Computed properties of MgAl2Te4 (I-4)

MgAl2Te4 was built from BeAl2Te4 (I-4; itself a constructed crystal) by replacing Be by Mg.

How was it computed?
Our DFT code relaxed the cell in r2SCAN, with our DFT code's soft PAW datasets, plane waves to 500 eV, Gaussian smearing of 0.02 eV. That geometry also served for the hybrid HSE06 (VASP). A copy was also relaxed with PBEsol (our DFT code).

Computing times, on virtual CPUs of a shared AMD EPYC server
Method | k-points | One run
r2SCAN (our DFT code) | 6×6×6 | 74 s on 1 CPU
r2SCAN (VASP) | 6×6×6 | not given
PBEsol (our DFT code) | 6×6×6 | 48 s on 1 CPU
LAK (VASP) | 6×6×6 | not given
DD-RSH-CAM (VASP) | 3×3×3 | not given
HSE06 (VASP) | 3×3×3 | not given
One run is the wall time to compute the 7-atom cell from scratch, at fixed geometry with those k-points, plus any analysis of its bands, orbitals and charges, which differs between methods. One run of DD-RSH-CAM (VASP) leaves out the run for its permittivity. Semilocal runs correct the energies, forces and stresses of HSE06 (VASP) for a coarse k-mesh, and a single run's time leaves them out.

Spin-orbit coupling is left out of the properties listed below, though the crystal holds Te. For the thermal conductivity, force constants were fitted to randomly displaced supercells, with k-meshes of their own, for the phonons' Boltzmann equation with three-phonon, four-phonon and isotope scattering. The crystal is perfect, ordered and at its 0 K volume, and conduction and scattering by electrons are left out. With r2SCAN or PBEsol, half of about 90 measured crystals came within a fifth and nine in ten within a factor of 2, not counting the softest and most anharmonic, for which no value is given. A learned potential lacks long-range dipole forces, and is typically 10 to 25% from DFT. The HSE06 k-mesh is coarse, which can put its gap about 0.05 eV off.

Where are the atoms?
Tetragonal, I-4 (No. 82), with a = 6.241 Å, c = 11.829 Å
Mg 2a (0, 0, 0)
Al 2b (0, 0, 1/2), 2d (1/2, 0, 1/4)
Te 8g (0.257, 0.267, 0.1346)

What does the calculation predict?
Band gap (eV): r2SCAN gives 2.67, HSE06 gives 2.99, PBEsol gives 2.07
Formation energy (eV/atom): r2SCAN gives −0.719, PBEsol gives −0.526
Volume per atom (Å³): r2SCAN gives 32.91, PBEsol gives 31.74
Mean lattice thermal conductivity at 300 K (W/(m K)): r2SCAN gives 5.41, PBEsol gives 3.36
Mean static permittivity: PBEsol gives 9.7

In r2SCAN the gap is nearly direct; the valence edge is mainly Te p; the conduction edge is mainly Al s and Te p.

What is known of its stability?
At 0 K, r2SCAN finds no imaginary vibration at the zone centre.